Relaxed structures: Al(111) on Al2O3(100) (β-gallia structure)

The metal film is strained to fit the substrate, and the learned potential PET-MAD placed it. DFT then relaxed the substrate's upper half and the film's two nearest planes, with the rest of the film rigid.

The substrate's slab alone (40 Al and 60 O atoms), relaxed in r2SCAN+rVV10:
100
Lattice="0 5.6114 0 -14.5241 0 0 0 0 30.7913" pbc="T T F"
O -11.619 0.238 5.529
O -8.714 0.238 5.529
O -5.81 0.238 5.529
O -2.905 0.238 5.529
O 0 0.238 5.529
O -11.619 2.686 5.5
O -8.714 2.686 5.5
O -5.81 2.686 5.5
O -2.905 2.686 5.5
O 0 2.686 5.5
Al -13.072 1.467 5.748
Al -10.167 1.467 5.748
Al -7.262 1.467 5.748
Al -4.357 1.467 5.748
Al -1.452 1.467 5.748
Al -11.62 4.261 6.349
Al -8.715 4.261 6.349
Al -5.81 4.261 6.349
Al -2.905 4.261 6.349
Al 0 4.261 6.349
O -13.072 4.24 7.364
O -10.167 4.24 7.364
O -7.262 4.24 7.364
O -4.357 4.24 7.364
O -1.453 4.24 7.364
O -13.072 1.496 7.562
O -10.167 1.496 7.562
O -7.262 1.496 7.562
O -4.357 1.496 7.562
O -1.453 1.496 7.562
Al -11.62 1.459 8.522
Al -8.715 1.459 8.522
Al -5.81 1.459 8.522
Al -2.905 1.459 8.522
Al 0 1.459 8.522
Al -13.072 4.338 9.262
Al -10.167 4.338 9.262
Al -7.262 4.338 9.262
Al -4.357 4.338 9.262
Al -1.452 4.338 9.262
O -11.619 5.516 9.298
O -8.714 5.516 9.298
O -5.81 5.516 9.298
O -2.905 5.516 9.298
O 0 5.516 9.298
O -11.619 2.982 9.437
O -8.714 2.982 9.437
O -5.81 2.982 9.437
O -2.905 2.982 9.437
O 0 2.982 9.437
O -13.072 4.164 11.191
O -10.167 4.164 11.191
O -7.262 4.164 11.191
O -4.357 4.164 11.191
O -1.453 4.164 11.191
O -13.072 1.654 11.305
O -10.167 1.654 11.305
O -7.263 1.654 11.305
O -4.358 1.654 11.305
O -1.453 1.654 11.305
Al -11.62 2.824 11.384
Al -8.715 2.824 11.384
Al -5.81 2.824 11.384
Al -2.905 2.824 11.384
Al -0.001 2.824 11.384
Al -13.071 0.095 12.082
Al -10.167 0.095 12.082
Al -7.262 0.095 12.082
Al -4.357 0.095 12.082
Al -1.452 0.095 12.082
O -11.619 0.058 13.048
O -8.714 0.058 13.048
O -5.809 0.058 13.048
O -2.905 0.058 13.048
O 0 0.058 13.048
O -11.62 2.916 13.268
O -8.715 2.916 13.268
O -5.81 2.916 13.268
O -2.905 2.916 13.268
O 0 2.916 13.268
Al -13.072 2.897 14.28
Al -10.167 2.897 14.28
Al -7.263 2.897 14.28
Al -4.358 2.897 14.28
Al -1.453 2.897 14.28
Al -11.619 0.082 14.865
Al -8.715 0.082 14.865
Al -5.81 0.082 14.865
Al -2.905 0.082 14.865
Al 0 0.082 14.865
O -13.072 1.308 15.093
O -10.167 1.308 15.093
O -7.262 1.308 15.093
O -4.357 1.308 15.093
O -1.453 1.308 15.093
O -13.072 4.475 15.118
O -10.167 4.475 15.118
O -7.262 4.475 15.118
O -4.357 4.475 15.118
O -1.452 4.475 15.118

The strained film alone (48 Al atoms), relaxed in r2SCAN+rVV10:
48
Lattice="0 5.6114 0 -14.5241 0 0 0 0 30.7913" pbc="T T F"
Al -11.974 0.246 17.332
Al -7.133 0.246 17.332
Al -2.291 0.246 17.332
Al -14.395 1.649 17.332
Al -9.553 1.649 17.332
Al -4.712 1.649 17.332
Al -11.974 3.052 17.332
Al -7.133 3.052 17.332
Al -2.291 3.052 17.332
Al -14.395 4.455 17.332
Al -9.553 4.455 17.332
Al -4.712 4.455 17.332
Al -10.357 0.244 19.675
Al -5.516 0.244 19.675
Al -0.674 0.244 19.675
Al -12.778 1.647 19.675
Al -7.936 1.647 19.675
Al -3.095 1.647 19.675
Al -10.357 3.05 19.675
Al -5.516 3.05 19.675
Al -0.674 3.05 19.675
Al -12.778 4.452 19.675
Al -7.936 4.452 19.675
Al -3.095 4.452 19.675
Al -13.581 0.245 22.003
Al -8.74 0.245 22.003
Al -3.898 0.245 22.003
Al -11.16 1.648 22.003
Al -6.319 1.648 22.003
Al -1.478 1.648 22.003
Al -13.581 3.051 22.003
Al -8.74 3.051 22.003
Al -3.898 3.051 22.003
Al -11.16 4.453 22.003
Al -6.319 4.453 22.003
Al -1.478 4.453 22.003
Al -11.967 0.245 24.306
Al -7.126 0.245 24.306
Al -2.285 0.245 24.306
Al -14.388 1.648 24.306
Al -9.547 1.648 24.306
Al -4.705 1.648 24.306
Al -11.967 3.05 24.306
Al -7.126 3.05 24.306
Al -2.285 3.05 24.306
Al -14.388 4.453 24.306
Al -9.547 4.453 24.306
Al -4.705 4.453 24.306
